Relaxed structures from a DFT study of interstitial O in amorphous In-Ga oxide (In:Ga = 2:1)

They can include metastable forms and reference structures, such as a clean host or a free molecule. Learned potentials proposed many of the starting structures, and made any amorphous part.

A periodic cell (Ga24In48O108), relaxed in r2SCAN:
180
Lattice="13.2072 0 0 0 13.2072 0 0 0 13.2072" pbc="T T T"
O 4.434 12.101 0.056
Ga 1.189 0.313 0.312
O 12.837 1.4 0.34
O 4.792 7.734 0.268
Ga 12.519 7.819 0.255
O 9.982 11.472 0.268
O 12.828 4.093 0.359
O 0.668 9.191 0.356
In 1.65 5.151 0.539
In 5.531 5.791 0.65
In 11.246 13.096 0.671
O 9.711 1.343 0.908
O 3.8 4.598 0.894
Ga 11.259 4.847 0.89
O 6.663 9.84 0.867
In 8.033 11.422 1.103
O 11.383 9.341 1.163
Ga 3.531 11.375 1.444
In 7.269 2.908 1.497
O 11.891 6.533 1.49
O 1.757 12.035 1.522
O 7.191 4.95 1.609
O 2.131 7.027 1.636
O 5.397 1.839 1.696
O 9.116 7.54 1.718
O 1.936 1.444 1.77
O 3.489 9.57 1.84
In 13.199 10.575 1.82
In 13.097 2.715 2.108
In 5.496 8.846 2.187
In 3.455 3.032 2.264
O 1.454 4.103 2.412
Ga 9.941 9.079 2.402
O 11.993 12.064 2.386
O 11.087 3.898 2.469
O 7.177 12.688 2.587
O 8.951 10.518 2.788
O 5.785 6.892 2.859
In 10.013 1.989 3.047
Ga 2.366 0.162 3.091
In 7.933 6.321 3.088
O 3.993 12.232 3.07
O 11.956 1.397 3.17
O 8.072 2.565 3.291
Ga 11.592 6.739 3.253
In 2.343 8.381 3.304
In 5.63 0.614 3.448
O 0.528 9.358 3.382
O 11.004 8.427 3.795
O 3.552 1.469 3.889
O 3.731 4.261 4.005
O 5.987 9.817 3.959
In 1.575 5.211 4.222
O 10.12 5.941 4.204
In 8.204 11.84 4.247
O 1.075 12.928 4.332
O 9.737 0.097 4.4
O 12.871 6.16 4.392
O 8.338 7.968 4.394
In 12.038 12.854 4.35
In 4.916 6.008 4.631
O 2.952 6.825 4.565
O 0.055 3.484 4.814
O 7.06 5.262 4.885
O 3.124 9.655 4.886
In 4.651 11.115 4.934
O 5.961 2.116 4.996
In 11.405 4.414 5.029
In 12.552 9.243 5.097
O 9.918 2.957 5.25
Ga 7.014 8.962 5.249
O 6.302 12.658 5.204
In 7.765 3.253 5.31
Ga 9.861 7.488 5.353
O 11.731 11.063 5.532
In 4.038 2.848 5.561
O 8.129 10.37 5.795
In 1.899 0.269 6.109
O 6.125 7.524 6.1
O 0.899 8.261 6.112
O 3.649 12.459 6.248
O 11.945 0.626 6.255
In 9.864 1.006 6.335
O 2.207 2.276 6.436
O 11.306 8.032 6.398
Ga 2.545 8.958 6.446
Ga 0.759 3.38 6.494
O 4.479 4.84 6.504
O 1.401 5.143 6.463
Ga 6.21 0.832 6.553
Ga 7.283 6.055 6.71
O 5.448 10.207 6.819
O 7.898 1.593 6.88
O 8.97 6.759 6.855
O 11.697 5.235 7.144
In 13.054 6.843 7.172
O 7.537 4.162 7.311
O 4.965 2.045 7.414
In 10.867 10.925 7.441
O 9.287 12.312 7.466
O 3.552 7.864 7.621
In 7.385 11.21 7.591
In 2.951 5.826 7.651
O 2.224 10.264 7.81
O 1.013 13.054 7.945
O 13.013 2.97 7.997
In 4.144 11.376 7.99
O 6.017 12.794 8.04
O 12.681 10.075 8.136
In 5.523 4.111 8.204
In 12.356 1.019 8.265
In 5.577 8.349 8.253
O 10.281 1.807 8.355
O 6.436 6.225 8.417
Ga 0.795 11.257 8.434
In 10.103 6.886 8.541
O 7.378 9.322 8.515
Ga 11.851 4.221 8.725
O 1.394 6.758 8.755
In 8.444 2.9 8.863
O 10.306 9.367 8.865
O 11.549 12.433 9.094
O 12.023 7.275 9.204
O 10.115 4.624 9.308
O 3.954 5.064 9.307
In 4.954 1.063 9.374
In 9.638 0.007 9.537
O 4.269 9.81 9.482
In 2.559 8.604 9.594
O 3.524 12.528 9.603
O 6.255 2.789 9.663
Ga 12.04 9.165 9.693
O 3.15 2.089 9.887
O 8.358 11.6 9.931
In 1.82 0.481 10.053
In 8.643 9.444 10.107
O 0.821 11.768 10.228
O 8.968 7.249 10.26
O 13.035 1.165 10.415
O 12.675 4.547 10.36
O 0.611 8.81 10.431
O 8.47 1.419 10.482
In 7.174 6.225 10.477
O 5.511 7.58 10.472
In 0.371 6.465 10.58
O 8.021 4.309 10.761
Ga 4.295 6.137 10.756
Ga 12.208 12.542 10.949
O 5.662 13.117 10.992
Ga 9.858 4.403 11.183
O 2.809 7.099 11.218
O 11.758 10.511 11.154
In 4.289 11.279 11.214
Ga 7.184 12.085 11.223
O 6.254 10.471 11.265
Ga 6.4 3.333 11.465
O 10.619 0.118 11.607
Ga 3.088 2.511 11.71
O 5.524 5.055 11.704
O 10.633 2.872 11.763
In 12.858 2.875 11.809
In 0.768 10.402 11.837
O 2.827 9.966 11.977
O 2.321 0.776 12.141
O 1.762 3.658 12.143
O 11.243 8.085 12.136
Ga 9.321 1.548 12.229
O 4.864 2.393 12.161
O 8.864 9.379 12.171
In 6.306 8.73 12.325
O 0.545 6.633 12.618
O 7.301 6.908 12.563
Ga 10.641 9.98 12.618
O 7.506 2.451 12.732
O 10.103 5.367 12.745
O 13.128 12.175 12.722
In 9.327 7.324 12.798
O 7.515 12.844 12.854
In 5.625 0.645 13.064
In 2.703 8.194 13.199

A periodic cell (Ga24In48O108), relaxed in r2SCAN:
180
Lattice="13.2072 0 0 0 13.2072 0 0 0 13.2072" pbc="T T T"
O 13.048 4.028 0.133
O 4.38 12.293 0.068
Ga 12.592 7.851 0.239
O 9.996 11.425 0.194
Ga 1.142 0.371 0.34
O 4.925 7.868 0.307
O 12.736 1.389 0.388
O 0.725 9.218 0.37
In 1.762 5.268 0.555
In 5.619 5.891 0.626
Ga 11.472 4.826 0.739
In 11.231 13.042 0.659
O 9.657 1.218 0.976
O 3.895 4.689 0.99
O 6.79 9.902 0.969
O 11.419 9.326 1.14
In 8.093 11.517 1.071
O 12.053 6.489 1.446
Ga 3.55 11.456 1.444
In 7.268 2.946 1.546
O 1.767 12.11 1.53
O 7.223 4.969 1.622
O 2.227 7.116 1.602
O 5.401 1.885 1.718
O 9.216 7.501 1.691
O 1.889 1.513 1.788
In 0.012 10.573 1.825
O 3.533 9.656 1.854
In 13.14 2.728 2.137
In 5.537 8.901 2.208
In 3.486 3.093 2.29
O 11.217 3.864 2.286
O 1.457 4.188 2.379
Ga 9.962 9.079 2.38
O 12.008 12.06 2.38
O 7.173 12.732 2.545
O 9.048 10.579 2.744
O 5.821 6.933 2.866
In 10.064 1.985 3.016
Ga 2.357 0.206 3.097
In 7.959 6.329 3.074
O 3.996 12.277 3.094
O 12.004 1.418 3.232
Ga 11.589 6.686 3.187
O 8.152 2.629 3.304
In 2.393 8.434 3.3
In 5.616 0.632 3.449
O 0.555 9.364 3.394
O 11.031 8.382 3.772
O 3.543 1.518 3.878
O 3.697 4.298 4.039
O 5.984 9.844 3.993
In 1.569 5.247 4.243
O 10.134 5.899 4.164
In 8.214 11.863 4.188
In 12.05 12.828 4.348
O 1.09 12.933 4.34
O 9.75 0.11 4.372
O 12.853 6.181 4.396
O 8.369 7.995 4.35
In 4.93 6.043 4.622
O 2.954 6.86 4.56
O 0.083 3.529 4.824
O 7.064 5.284 4.878
O 3.12 9.68 4.92
O 5.975 2.149 4.98
In 4.649 11.14 4.966
In 11.428 4.445 5.125
In 12.562 9.187 5.094
Ga 7.054 8.976 5.246
O 6.307 12.688 5.191
O 9.952 2.979 5.283
In 7.79 3.292 5.314
Ga 9.87 7.46 5.308
O 11.761 11.019 5.54
In 4.047 2.876 5.572
O 8.14 10.425 5.708
In 1.896 0.276 6.123
O 6.136 7.548 6.08
O 11.965 0.606 6.225
O 0.899 8.248 6.176
In 9.877 0.99 6.308
O 3.663 12.5 6.279
O 2.216 2.285 6.449
O 11.265 8.023 6.431
Ga 6.215 0.858 6.54
Ga 0.776 3.392 6.516
O 4.494 4.873 6.497
O 1.392 5.172 6.5
Ga 2.55 8.97 6.48
Ga 7.254 6.074 6.731
O 8.975 6.706 6.802
O 7.911 1.609 6.876
O 5.435 10.254 6.852
O 11.685 5.246 7.195
In 13.09 6.819 7.248
O 7.51 4.187 7.314
O 4.978 2.069 7.403
In 10.868 10.851 7.444
O 9.328 12.289 7.425
In 7.415 11.257 7.523
In 2.981 5.846 7.655
O 3.568 7.883 7.662
O 2.243 10.291 7.82
O 12.966 2.943 7.964
In 4.135 11.4 8.031
O 6.033 12.824 8.037
O 1.019 13.046 7.96
In 12.342 0.969 8.23
In 5.532 4.138 8.211
O 7.588 9.278 8.152
O 12.69 10.038 8.17
O 10.279 1.693 8.347
In 5.664 8.439 8.263
O 6.341 6.263 8.44
In 10.098 7.132 8.447
Ga 0.796 11.237 8.454
Ga 11.756 4.14 8.719
In 8.428 2.819 8.837
O 1.426 6.677 8.871
O 10.303 9.333 8.947
O 11.564 12.364 9.079
O 12.043 7.262 9.208
O 10.015 4.319 9.31
O 3.888 4.941 9.272
In 4.959 1.097 9.351
O 4.303 9.818 9.526
In 9.648 13.135 9.517
In 2.625 8.53 9.639
O 6.267 2.809 9.665
O 3.53 12.563 9.655
O 3.13 2.106 9.843
Ga 12.074 9.153 9.751
O 8.308 11.526 9.859
In 8.428 9.295 10.038
In 1.799 0.514 10.053
O 9.061 7.081 10.248
O 0.841 11.79 10.239
O 12.976 1.137 10.377
O 12.561 4.428 10.386
O 6.437 8.233 10.376
O 0.674 8.82 10.445
O 8.396 1.285 10.458
In 7.095 6.274 10.509
In 0.233 6.363 10.597
O 7.939 4.36 10.868
Ga 12.202 12.482 10.933
O 5.677 0.031 11.003
Ga 3.723 5.473 11.01
Ga 7.22 12.228 11.138
Ga 9.766 4.348 11.178
O 11.808 10.502 11.175
O 3.154 7.204 11.25
In 4.333 11.331 11.252
Ga 6.383 3.389 11.473
O 6.271 10.696 11.517
O 10.639 0.101 11.589
Ga 3.107 2.638 11.624
O 5.468 5.131 11.645
In 12.49 2.656 11.793
O 2.443 4.359 11.823
In 0.816 10.412 11.846
O 10.393 2.785 11.89
O 2.081 1.144 12.138
O 11.317 8.073 12.103
O 8.882 9.287 12.111
O 2.872 10.074 12.059
O 4.843 2.466 12.159
Ga 9.116 1.366 12.297
In 6.522 8.838 12.411
O 10.286 5.363 12.639
O 0.633 6.677 12.571
Ga 10.64 9.918 12.574
O 7.327 6.855 12.651
In 9.38 7.247 12.733
O 13.174 12.206 12.713
O 7.421 2.43 12.774
O 7.683 12.989 12.77
In 5.69 0.744 13.057
In 2.852 8.28 13.19

A periodic cell (Ga24In48O109), relaxed in r2SCAN:
181
Lattice="13.2072 0 0 0 13.2072 0 0 0 13.2072" pbc="T T T"
O 4.38 12.321 0.079
O 13.054 4.033 0.162
Ga 12.584 7.822 0.217
O 9.942 11.391 0.192
O 4.925 7.837 0.298
O 12.677 1.321 0.431
O 0.702 9.182 0.378
Ga 0.998 0.205 0.488
In 1.774 5.268 0.538
In 5.619 5.864 0.62
Ga 11.47 4.808 0.75
In 11.152 13.005 0.666
O 3.886 4.635 0.935
O 9.613 1.231 0.971
O 6.789 9.864 0.962
O 11.383 9.309 1.137
In 8.043 11.506 1.063
O 12.048 6.48 1.441
Ga 3.528 11.425 1.405
In 7.291 2.91 1.528
O 7.222 4.939 1.609
O 2.255 7.099 1.591
O 1.724 11.995 1.583
O 5.391 1.884 1.685
O 9.206 7.48 1.69
O 1.835 1.414 1.823
In 13.156 10.516 1.835
O 3.542 9.63 1.856
In 13.146 2.698 2.13
In 5.536 8.873 2.203
In 3.466 3.055 2.26
O 11.223 3.847 2.299
O 1.478 4.151 2.362
Ga 9.932 9.063 2.386
O 11.998 12.057 2.382
O 7.171 12.733 2.547
O 9.022 10.567 2.738
O 5.824 6.903 2.849
In 10.075 1.983 3.021
Ga 2.361 0.153 3.131
In 7.964 6.303 3.063
O 3.988 12.25 3.074
Ga 11.602 6.687 3.184
O 12.009 1.42 3.272
O 8.161 2.628 3.296
In 2.388 8.415 3.291
In 5.603 0.619 3.424
O 0.534 9.312 3.394
O 11.025 8.376 3.771
O 3.547 1.497 3.864
O 3.705 4.278 4.011
O 5.981 9.823 3.985
In 1.581 5.22 4.229
O 10.147 5.885 4.156
In 8.212 11.86 4.183
O 8.376 7.977 4.34
O 9.749 0.1 4.369
O 12.869 6.163 4.38
In 12.045 12.81 4.354
O 1.084 12.889 4.366
In 4.938 6.023 4.602
O 2.961 6.843 4.556
O 0.105 3.518 4.824
O 7.073 5.273 4.868
O 3.112 9.682 4.896
O 5.979 2.137 4.96
In 4.653 11.13 4.952
In 11.443 4.428 5.106
In 12.563 9.171 5.107
Ga 7.064 8.965 5.231
O 6.295 12.678 5.18
O 9.961 2.969 5.279
In 7.798 3.28 5.304
Ga 9.881 7.442 5.299
In 4.05 2.86 5.548
O 11.748 10.999 5.544
O 8.136 10.42 5.699
In 1.883 0.263 6.136
O 6.146 7.54 6.067
O 11.962 0.583 6.234
O 0.915 8.235 6.176
In 9.876 0.98 6.304
O 3.65 12.482 6.269
O 2.227 2.269 6.442
O 11.29 7.979 6.423
Ga 6.214 0.853 6.522
Ga 0.787 3.377 6.518
O 4.506 4.862 6.471
O 1.407 5.157 6.501
Ga 2.56 8.971 6.455
Ga 7.27 6.076 6.712
O 8.991 6.697 6.795
O 5.427 10.249 6.847
O 7.911 1.602 6.86
O 11.709 5.218 7.194
In 13.108 6.798 7.24
O 7.539 4.186 7.301
O 4.981 2.071 7.387
O 9.317 12.28 7.424
In 10.859 10.837 7.451
In 7.405 11.253 7.513
In 3.008 5.856 7.621
O 3.595 7.895 7.632
O 2.236 10.271 7.829
O 12.99 2.908 7.97
In 4.141 11.412 8.026
O 6.025 12.826 8.025
O 1.006 13.021 7.967
O 7.593 9.278 8.136
In 12.324 0.945 8.24
In 5.556 4.142 8.178
O 12.687 10.012 8.163
O 10.275 1.684 8.34
In 5.676 8.442 8.253
O 6.363 6.258 8.423
In 10.137 7.066 8.442
Ga 0.778 11.216 8.47
Ga 11.795 4.118 8.726
In 8.448 2.83 8.829
O 1.47 6.691 8.854
O 10.312 9.291 8.922
O 11.542 12.338 9.074
O 12.079 7.223 9.214
In 4.959 1.106 9.34
O 10.056 4.326 9.312
O 3.927 4.974 9.256
In 2.596 8.595 9.546
O 4.298 9.863 9.534
In 9.623 13.121 9.512
O 6.275 2.817 9.635
O 3.522 12.587 9.642
Ga 12.076 9.115 9.747
O 3.096 2.106 9.798
O 8.283 11.512 9.858
In 1.782 0.507 10.012
In 8.45 9.271 10.013
O 9.086 7.072 10.231
O 0.829 11.768 10.256
O 12.967 1.076 10.385
O 8.405 1.311 10.443
O 12.622 4.39 10.381
O 6.445 8.222 10.352
O 0.683 8.829 10.437
In 7.141 6.269 10.486
In 0.318 6.301 10.585
O 7.975 4.341 10.845
Ga 3.83 5.721 10.929
Ga 12.171 12.446 10.936
O 5.674 0.032 10.985
Ga 9.808 4.308 11.182
O 3.246 7.418 11.193
O 11.777 10.469 11.156
Ga 7.203 12.197 11.154
In 4.309 11.349 11.26
Ga 3.16 2.997 11.405
Ga 6.396 3.407 11.436
O 6.235 10.688 11.544
O 10.593 0.053 11.579
O 5.498 5.176 11.607
O 2.472 4.689 11.677
In 12.602 2.629 11.822
O 10.459 2.753 11.881
In 0.793 10.39 11.862
O 4.806 2.523 12.047
O 11.3 8.054 12.1
O 8.865 9.264 12.089
O 2.059 0.748 12.215
O 2.851 10.196 12.208
Ga 9.127 1.363 12.271
O 1.701 2.191 12.267
In 6.517 8.816 12.392
O 10.281 5.336 12.65
O 0.65 6.686 12.555
O 7.337 6.84 12.637
Ga 10.616 9.898 12.566
O 7.391 2.426 12.745
In 9.382 7.227 12.736
O 13.059 12.106 12.771
O 7.66 12.993 12.764
In 5.646 0.791 13.005
In 2.856 8.311 13.196

A periodic cell (Ga24In48O109), relaxed in HSE06:
181
Lattice="13.2072 0 0 0 13.2072 0 0 0 13.2072" pbc="T T T"
O 13.067 4.032 0.144
O 4.37 12.318 0.083
Ga 12.585 7.815 0.222
O 9.936 11.375 0.192
O 4.941 7.835 0.293
O 12.686 1.315 0.434
O 0.681 9.191 0.37
Ga 0.997 0.198 0.498
In 1.774 5.271 0.53
In 5.595 5.859 0.583
In 11.162 12.979 0.647
Ga 11.477 4.8 0.718
O 9.64 1.187 0.971
O 3.878 4.632 0.959
O 6.819 9.837 0.963
In 8.045 11.497 1.079
O 11.376 9.31 1.157
O 12.037 6.469 1.436
Ga 3.522 11.437 1.421
In 7.245 2.939 1.539
O 2.249 7.118 1.548
O 7.165 4.959 1.611
O 1.722 11.996 1.588
O 5.396 1.869 1.69
O 9.186 7.474 1.704
O 1.831 1.416 1.835
In 13.142 10.499 1.845
O 3.554 9.634 1.85
In 13.135 2.692 2.115
O 11.225 3.817 2.242
In 5.541 8.88 2.193
In 3.448 3.062 2.278
O 1.463 4.151 2.362
Ga 9.929 9.051 2.398
O 12.033 12.076 2.371
O 7.158 12.708 2.564
O 9.027 10.561 2.746
O 5.804 6.929 2.879
In 10.076 1.978 2.986
Ga 2.356 0.165 3.145
In 7.913 6.318 3.058
O 3.974 12.254 3.087
Ga 11.613 6.657 3.184
O 12.004 1.441 3.297
O 8.19 2.675 3.268
In 2.387 8.413 3.275
In 5.595 0.609 3.427
O 0.539 9.31 3.399
O 11.026 8.346 3.77
O 3.557 1.506 3.859
O 3.691 4.272 4.027
O 5.954 9.81 3.984
In 1.569 5.209 4.233
O 10.174 5.856 4.162
In 8.215 11.86 4.18
O 8.375 7.966 4.332
In 12.046 12.819 4.348
O 9.735 0.103 4.367
O 12.887 6.163 4.374
O 1.086 12.924 4.391
O 2.946 6.829 4.508
In 4.918 6.022 4.604
O 0.092 3.539 4.863
O 7.062 5.271 4.86
O 3.111 9.661 4.899
O 5.986 2.141 4.95
In 4.644 11.116 4.964
In 12.554 9.153 5.103
In 11.435 4.419 5.153
Ga 7.056 8.956 5.211
O 6.271 12.685 5.178
O 9.952 2.971 5.301
In 7.801 3.284 5.291
Ga 9.882 7.412 5.273
O 11.732 10.978 5.504
In 4.063 2.865 5.55
O 8.098 10.428 5.68
O 6.154 7.542 6.071
In 1.903 0.27 6.153
O 0.897 8.246 6.196
O 11.918 0.5 6.264
In 9.861 0.974 6.297
O 3.635 12.452 6.28
O 2.235 2.274 6.429
O 11.283 7.953 6.413
Ga 6.216 0.856 6.518
Ga 0.801 3.387 6.539
O 4.505 4.865 6.477
O 1.426 5.161 6.518
Ga 2.549 8.975 6.463
Ga 7.269 6.074 6.709
O 7.906 1.606 6.848
O 8.991 6.69 6.775
O 5.415 10.248 6.857
O 11.735 5.217 7.205
In 13.124 6.79 7.247
O 7.53 4.181 7.291
O 4.986 2.067 7.386
In 10.887 10.918 7.425
O 9.294 12.272 7.434
In 7.395 11.25 7.495
In 3.014 5.855 7.64
O 3.582 7.89 7.638
O 2.244 10.273 7.834
O 12.97 2.899 7.959
In 4.144 11.404 8.037
O 6.027 12.823 8.017
O 1.011 13.042 7.973
O 7.581 9.302 8.147
O 12.691 10.077 8.137
In 12.309 0.947 8.244
In 5.565 4.141 8.177
O 10.255 1.642 8.326
In 5.68 8.443 8.256
O 6.363 6.258 8.42
In 10.145 7.206 8.368
Ga 0.809 11.236 8.477
Ga 11.795 4.124 8.733
In 8.458 2.814 8.809
O 1.463 6.684 8.867
O 10.321 9.363 8.886
O 11.529 12.36 9.093
O 12.076 7.278 9.193
In 4.981 1.098 9.341
O 10.062 4.231 9.331
O 3.938 4.97 9.254
O 4.293 9.853 9.532
In 9.609 13.117 9.532
O 6.292 2.817 9.629
In 2.606 8.586 9.557
O 3.525 12.575 9.648
Ga 12.091 9.171 9.704
O 3.128 2.081 9.83
O 8.283 11.519 9.9
In 1.791 0.509 10.019
In 8.462 9.281 10.003
O 9.086 7.109 10.132
O 6.455 8.223 10.349
O 0.827 11.782 10.26
O 12.981 1.091 10.384
O 12.63 4.411 10.37
O 0.692 8.867 10.403
O 8.441 1.34 10.463
In 7.173 6.283 10.464
In 0.273 6.332 10.571
O 7.98 4.366 10.858
Ga 3.837 5.71 10.928
Ga 12.178 12.455 10.938
O 5.676 0.026 10.987
Ga 9.807 4.285 11.186
O 3.248 7.404 11.194
O 11.781 10.46 11.155
Ga 7.186 12.171 11.188
In 4.295 11.344 11.265
Ga 3.191 2.978 11.433
Ga 6.428 3.404 11.436
O 10.605 0.054 11.591
O 5.508 5.176 11.607
O 6.202 10.677 11.567
O 2.516 4.667 11.703
In 12.618 2.627 11.825
O 10.486 2.764 11.928
In 0.785 10.389 11.858
O 4.844 2.518 12.062
O 11.277 8.049 12.139
O 8.869 9.247 12.07
O 2.039 0.751 12.22
O 2.838 10.181 12.186
Ga 9.15 1.381 12.289
O 1.723 2.169 12.268
In 6.537 8.807 12.386
O 0.627 6.675 12.535
O 10.284 5.345 12.628
O 7.353 6.84 12.613
Ga 10.613 9.886 12.564
O 7.42 2.442 12.769
In 9.38 7.223 12.772
O 13.062 12.106 12.76
O 7.626 12.977 12.793
In 5.649 0.778 13.011
In 2.879 8.321 13.181

A periodic cell (Ga24In48O108), relaxed in HSE06:
180
Lattice="13.2072 0 0 0 13.2072 0 0 0 13.2072" pbc="T T T"
O 13.056 4.024 0.109
O 4.38 12.3 0.076
Ga 12.591 7.843 0.242
O 9.992 11.407 0.195
Ga 1.149 0.372 0.345
O 4.944 7.867 0.305
O 12.744 1.381 0.391
O 0.699 9.227 0.364
In 1.759 5.271 0.547
In 5.596 5.886 0.586
In 11.241 13.017 0.635
Ga 11.479 4.82 0.709
O 9.678 1.174 0.976
O 3.882 4.686 1.006
O 6.823 9.877 0.971
In 8.097 11.513 1.085
O 11.407 9.323 1.161
O 12.04 6.48 1.442
Ga 3.541 11.464 1.448
O 1.767 12.12 1.534
In 7.23 2.97 1.557
O 7.163 4.987 1.624
O 2.224 7.134 1.56
O 5.408 1.874 1.72
O 9.193 7.494 1.704
O 1.886 1.52 1.799
In 13.194 10.55 1.836
O 3.546 9.659 1.855
In 13.128 2.722 2.119
O 11.22 3.834 2.23
In 5.545 8.911 2.201
In 3.465 3.099 2.304
O 1.438 4.192 2.374
Ga 9.954 9.065 2.395
O 12.04 12.082 2.368
O 7.167 12.716 2.56
O 9.05 10.573 2.752
O 5.802 6.96 2.896
In 10.069 1.975 2.981
Ga 2.354 0.212 3.104
In 7.908 6.342 3.069
O 3.984 12.277 3.102
Ga 11.601 6.658 3.189
O 12.002 1.443 3.267
O 8.19 2.686 3.276
In 2.392 8.432 3.285
In 5.605 0.62 3.448
O 0.556 9.355 3.399
O 11.03 8.353 3.773
O 3.556 1.523 3.87
O 5.957 9.832 3.996
O 3.684 4.292 4.05
In 1.555 5.236 4.247
O 10.16 5.87 4.172
In 8.216 11.866 4.185
O 8.369 7.982 4.344
In 12.055 12.835 4.343
O 9.738 0.114 4.37
O 12.871 6.185 4.391
O 1.095 12.966 4.363
O 2.939 6.845 4.514
In 4.912 6.043 4.623
O 0.072 3.554 4.863
O 7.053 5.283 4.87
O 3.118 9.661 4.92
O 5.987 2.151 4.968
In 4.64 11.127 4.977
In 12.555 9.165 5.093
In 11.419 4.436 5.171
Ga 7.047 8.967 5.228
O 6.286 12.694 5.187
O 9.943 2.983 5.316
In 7.795 3.298 5.302
Ga 9.871 7.427 5.287
O 11.751 10.996 5.506
In 4.062 2.878 5.569
O 8.1 10.435 5.69
In 1.917 0.283 6.137
O 6.142 7.55 6.085
O 0.883 8.256 6.201
O 11.925 0.525 6.254
In 9.865 0.984 6.303
O 3.653 12.476 6.289
O 2.225 2.292 6.431
O 11.261 7.991 6.424
Ga 6.216 0.859 6.533
Ga 0.79 3.4 6.537
O 4.493 4.874 6.5
O 1.408 5.176 6.52
Ga 2.539 8.977 6.486
Ga 7.253 6.074 6.729
O 8.974 6.702 6.787
O 7.908 1.611 6.869
O 5.418 10.254 6.869
O 11.701 5.247 7.213
O 7.502 4.184 7.303
In 13.106 6.807 7.259
O 4.985 2.067 7.399
In 10.899 10.925 7.425
O 9.309 12.279 7.436
In 7.405 11.255 7.508
In 2.99 5.845 7.67
O 3.554 7.878 7.665
O 2.251 10.305 7.811
O 12.943 2.932 7.951
In 4.135 11.395 8.043
O 6.036 12.823 8.03
O 1.025 13.067 7.966
In 12.332 0.966 8.233
In 5.541 4.137 8.207
O 7.577 9.302 8.161
O 12.698 10.096 8.151
O 10.264 1.651 8.335
In 5.668 8.444 8.268
O 6.34 6.265 8.438
In 10.114 7.247 8.381
Ga 0.826 11.258 8.46
Ga 11.747 4.136 8.725
In 8.433 2.792 8.812
O 1.423 6.663 8.89
O 10.318 9.392 8.913
O 11.556 12.382 9.095
O 12.048 7.308 9.196
O 10.012 4.226 9.331
O 3.9 4.939 9.27
In 4.979 1.092 9.351
O 4.284 9.806 9.533
In 9.638 13.126 9.536
In 2.628 8.508 9.641
O 6.286 2.813 9.658
Ga 12.095 9.199 9.715
O 3.536 12.554 9.664
O 3.155 2.084 9.857
O 8.309 11.528 9.897
In 8.447 9.297 10.024
In 1.808 0.518 10.066
O 9.063 7.115 10.154
O 0.846 11.803 10.243
O 12.989 1.149 10.378
O 12.558 4.434 10.376
O 6.45 8.239 10.372
O 0.694 8.86 10.417
O 8.426 1.306 10.472
In 7.127 6.292 10.486
In 0.197 6.367 10.587
O 7.937 4.389 10.892
Ga 12.212 12.486 10.934
O 5.684 0.029 11.002
Ga 3.73 5.473 11.006
Ga 9.758 4.32 11.185
O 11.815 10.491 11.176
Ga 7.206 12.202 11.167
O 3.163 7.205 11.256
In 4.319 11.331 11.262
Ga 6.403 3.391 11.471
O 6.237 10.69 11.543
O 10.652 0.097 11.599
Ga 3.129 2.631 11.63
O 5.47 5.134 11.647
In 12.49 2.647 11.796
O 2.473 4.351 11.83
In 0.815 10.415 11.846
O 10.407 2.789 11.938
O 2.091 1.147 12.145
O 11.294 8.067 12.139
O 8.886 9.269 12.091
O 2.865 10.095 12.094
O 4.867 2.463 12.157
Ga 9.122 1.371 12.313
In 6.544 8.832 12.405
O 10.289 5.37 12.617
O 0.609 6.665 12.55
O 7.342 6.856 12.626
Ga 10.637 9.904 12.573
O 13.181 12.21 12.7
O 7.436 2.443 12.796
In 9.379 7.242 12.766
O 7.662 12.98 12.789
In 5.691 0.742 13.055
In 2.879 8.293 13.182
